Relaxed structures: F-43m InSb(110) on P2/c ZnWO4(111)

3 cells of InSb(110) on 2 of ZnWO4(111), with [001] along [10-1]; the film is strained by +4.3% and −4.7% in the plane and −0.6% along its normal. The learned potential PET-MAD placed the film on the substrate, for up to three pairs of terminations. DFT then relaxed up to 6 Å on each side of the interface, with the rest of the substrate held and the rest of the film rigid, and the same atoms of each slab alone.

The interface (30 In, 112 O, 30 Sb, 28 W and 28 Zn atoms), relaxed in r2SCAN+rVV10:
228
Lattice="6.7971 0 0 0.3482 13.2198 0 0 0 57.6" pbc="T T F"
O 1.477 5.177 7.282
O 5.05 11.787 7.282
O 1.612 1.672 8.146
O 5.185 8.282 8.146
O 6.174 3.363 8.223
O 2.949 9.973 8.223
O 4.915 1.088 8.648
O 1.69 7.698 8.648
W 6.748 1.79 8.812
O 3.626 6.224 8.807
W 3.524 8.4 8.812
O 0.401 12.834 8.807
W 1.76 5.603 8.893
W 5.333 12.213 8.893
Zn 5.168 5.016 8.982
Zn 1.943 11.626 8.982
Zn 3.259 2.14 9.167
Zn 6.832 8.749 9.167
O 6.781 5.888 9.555
O 3.556 12.497 9.555
O 2.137 3.988 9.663
O 5.709 10.598 9.663
O 4.613 3.623 10.309
O 1.388 10.233 10.309
O 0.216 1.984 10.551
O 3.789 8.594 10.551
O 2.879 1.577 11.025
O 6.451 8.187 11.025
O 1.833 6.398 11.159
O 5.406 13.008 11.159
Zn 1.628 3.274 11.576
Zn 5.201 9.884 11.576
O 4.971 6.003 11.651
W 6.864 6.542 11.653
O 1.747 12.613 11.651
W 3.64 13.152 11.653
O 6.828 4.478 11.919
O 3.604 11.088 11.919
W 4.974 3.938 12.037
W 1.749 10.548 12.037
Zn 6.658 0.627 12.077
Zn 3.434 7.237 12.077
O 3.156 4.148 12.545
O 6.728 10.758 12.545
O 5.282 2.303 12.684
O 2.057 8.913 12.684
O 1.135 1.973 13.181
O 4.707 8.583 13.181
O 3.483 0.231 13.401
O 0.258 6.841 13.401
O 2.921 6.532 13.923
O 6.493 13.142 13.923
O 5.027 4.66 14.04
O 1.802 11.27 14.04
Zn 4.814 1.545 14.531
W 3.202 4.873 14.544
Zn 1.589 8.155 14.531
W 6.774 11.483 14.544
O 1.377 4.329 14.601
O 4.949 10.938 14.601
W 1.415 2.227 14.934
O 3.24 2.772 14.878
Zn 6.6 5.555 14.948
W 4.988 8.837 14.934
O 6.813 9.382 14.878
Zn 3.376 12.165 14.948
O 6.387 2.44 15.439
O 3.163 9.05 15.439
O 1.696 0.569 15.555
O 5.269 7.178 15.555
O 4.359 0.259 16.078
O 1.135 6.869 16.078
O 3.483 5.127 16.297
O 7.055 11.737 16.297
O 6.145 4.818 16.82
O 2.921 11.428 16.82
O 1.454 2.947 16.937
O 5.027 9.557 16.937
W 6.426 3.16 17.441
Zn 4.814 6.441 17.428
W 3.202 9.77 17.441
Zn 1.589 13.051 17.428
O 4.601 2.615 17.498
O 1.377 9.225 17.498
W 4.64 0.513 17.831
O 6.465 1.058 17.774
Zn 3.028 3.841 17.844
W 1.415 7.123 17.831
O 3.24 7.668 17.774
Zn 6.6 10.451 17.844
O 2.815 0.726 18.335
O 6.387 7.336 18.335
O 1.696 5.465 18.452
O 5.269 12.075 18.452
O 4.359 5.155 18.975
O 1.135 11.765 18.975
O 6.707 3.413 19.194
O 3.483 10.023 19.194
O 2.573 3.104 19.717
O 6.145 9.714 19.717
O 4.679 1.233 19.833
O 1.454 7.843 19.833
W 2.854 1.446 20.338
Zn 1.241 4.728 20.324
W 6.426 8.056 20.338
Zn 4.814 11.338 20.324
O 1.028 0.901 20.394
O 4.601 7.511 20.394
Zn 6.252 2.127 20.741
W 4.64 5.409 20.727
O 6.465 5.954 20.671
Zn 3.028 8.737 20.741
W 1.415 12.019 20.727
O 3.24 12.564 20.671
O 2.815 5.622 21.232
O 6.387 12.232 21.232
O 4.921 3.751 21.349
O 1.696 10.361 21.349
O 0.786 3.442 21.872
O 4.359 10.052 21.872
O 3.138 1.693 22.085
O 6.694 8.303 22.092
O 5.792 1.356 22.628
O 2.586 8.012 22.589
O 4.69 6.138 22.72
O 1.449 12.73 22.741
Zn 4.488 3.03 23.221
W 2.863 6.369 23.218
Zn 1.169 9.65 23.188
O 1.037 5.824 23.302
O 4.581 12.391 23.349
W 6.438 12.928 23.27
Zn 2.687 0.424 23.648
W 1.072 3.729 23.604
O 2.905 4.265 23.574
W 4.549 10.323 23.631
O 6.426 10.858 23.605
Zn 6.208 6.996 23.687
O 6.061 3.954 24.139
O 2.76 10.475 24.107
O 1.357 2.06 24.183
O 4.948 8.703 24.338
O 0.823 8.255 24.713
O 4.013 1.821 24.755
O 3.224 6.653 24.948
O 6.737 13.182 25.021
O 2.464 12.919 25.475
O 1.168 4.401 25.608
O 5.76 6.276 25.631
O 4.557 11.014 25.721
Zn 0.866 1.407 25.998
W 6.155 4.576 26.204
Zn 4.641 8.047 26.242
O 0.956 10.617 26.274
W 2.748 11.317 26.254
Zn 2.725 5.311 26.36
W 1.191 8.463 26.432
W 4.171 1.956 26.544
O 6.134 2.564 26.463
O 4.257 4.117 26.469
Zn 6.113 11.811 26.543
O 2.945 9.174 26.648
O 4.723 0.348 26.996
O 2.443 2.01 27.029
O 1.679 6.876 27.061
O 6.394 8.643 27.3
O 6.686 4.894 27.84
O 2.805 11.786 27.9
Sb 4.454 6.897 29.266
Sb 5.351 11.323 29.273
Sb 4.797 2.441 29.489
In 6.369 8.829 29.76
In 6.158 4.804 29.945
In 6.386 0.293 30.169
In 3.603 11.215 31.551
Sb 1.632 9.139 31.707
In 3.2 2.554 31.762
Sb 1.489 4.761 31.764
In 3.273 6.925 31.8
Sb 1.65 0.261 31.947
In 6.552 0.268 34.043
Sb 4.869 2.5 34.043
In 6.668 4.675 34.043
Sb 4.985 6.906 34.043
In 6.784 9.082 34.043
Sb 5.101 11.313 34.043
Sb 1.412 0.296 36.338
In 3.211 2.472 36.337
Sb 1.528 4.703 36.338
In 3.327 6.878 36.337
Sb 1.644 9.11 36.338
In 3.443 11.285 36.337
In 6.552 0.268 38.632
Sb 4.869 2.5 38.632
In 6.668 4.675 38.632
Sb 4.985 6.906 38.632
In 6.784 9.082 38.632
Sb 5.101 11.313 38.632
Sb 1.412 0.296 40.927
In 3.211 2.472 40.926
Sb 1.528 4.703 40.927
In 3.327 6.878 40.926
Sb 1.644 9.11 40.927
In 3.443 11.285 40.926
In 6.552 0.268 43.221
Sb 4.869 2.5 43.221
In 6.668 4.675 43.221
Sb 4.985 6.906 43.221
In 6.784 9.082 43.221
Sb 5.101 11.313 43.221
Sb 1.412 0.296 45.516
In 3.211 2.472 45.516
Sb 1.528 4.703 45.516
In 3.327 6.878 45.516
Sb 1.644 9.11 45.516
In 3.443 11.285 45.516
Sb 4.92 2.504 47.776
Sb 5.036 6.91 47.776
Sb 5.152 11.317 47.776
In 6.609 0.271 47.871
In 6.725 4.678 47.871
In 6.841 9.084 47.871
In 2.735 2.481 49.503
In 2.851 6.887 49.503
In 2.967 11.294 49.503
Sb 1.225 0.313 50.35
Sb 1.341 4.719 50.35
Sb 1.457 9.126 50.35

The strained slab of F-43m InSb(110) alone (30 In and 30 Sb atoms), relaxed in r2SCAN+rVV10:
60
Lattice="6.7971 0 0 0.3482 13.2198 0 0 0 34.56" pbc="T T F"
Sb 3.807 2.466 6.693
Sb 3.924 6.874 6.694
Sb 4.038 11.28 6.693
In 5.202 0.23 7.556
In 5.318 4.636 7.556
In 5.434 9.044 7.556
In 2.408 2.43 9.169
In 2.525 6.837 9.17
In 2.641 11.243 9.169
Sb 0.596 0.258 9.288
Sb 0.712 4.665 9.288
Sb 0.828 9.071 9.288
In 5.676 0.227 11.543
Sb 3.993 2.459 11.543
In 5.792 4.634 11.543
Sb 4.109 6.865 11.543
In 5.908 9.041 11.543
Sb 4.225 11.272 11.543
Sb 0.536 0.255 13.838
In 2.335 2.431 13.838
Sb 0.652 4.662 13.838
In 2.451 6.837 13.838
Sb 0.768 9.069 13.838
In 2.567 11.244 13.838
In 5.676 0.227 16.132
Sb 3.993 2.459 16.133
In 5.792 4.634 16.132
Sb 4.109 6.865 16.133
In 5.908 9.041 16.132
Sb 4.225 11.272 16.133
Sb 0.536 0.255 18.427
In 2.335 2.431 18.427
Sb 0.652 4.662 18.427
In 2.451 6.837 18.427
Sb 0.768 9.069 18.427
In 2.567 11.244 18.427
In 5.676 0.227 20.721
Sb 3.993 2.459 20.721
In 5.792 4.634 20.721
Sb 4.109 6.865 20.721
In 5.908 9.041 20.721
Sb 4.225 11.272 20.721
Sb 0.536 0.255 23.016
In 2.335 2.431 23.016
Sb 0.652 4.662 23.016
In 2.451 6.837 23.016
Sb 0.768 9.069 23.016
In 2.567 11.244 23.016
Sb 4.044 2.463 25.276
Sb 4.16 6.87 25.276
Sb 4.276 11.276 25.276
In 5.733 0.23 25.372
In 5.849 4.637 25.372
In 5.965 9.043 25.372
In 1.858 2.44 27.003
In 1.974 6.846 27.003
In 2.091 11.253 27.003
Sb 0.349 0.272 27.85
Sb 0.465 4.678 27.85
Sb 0.581 9.085 27.85
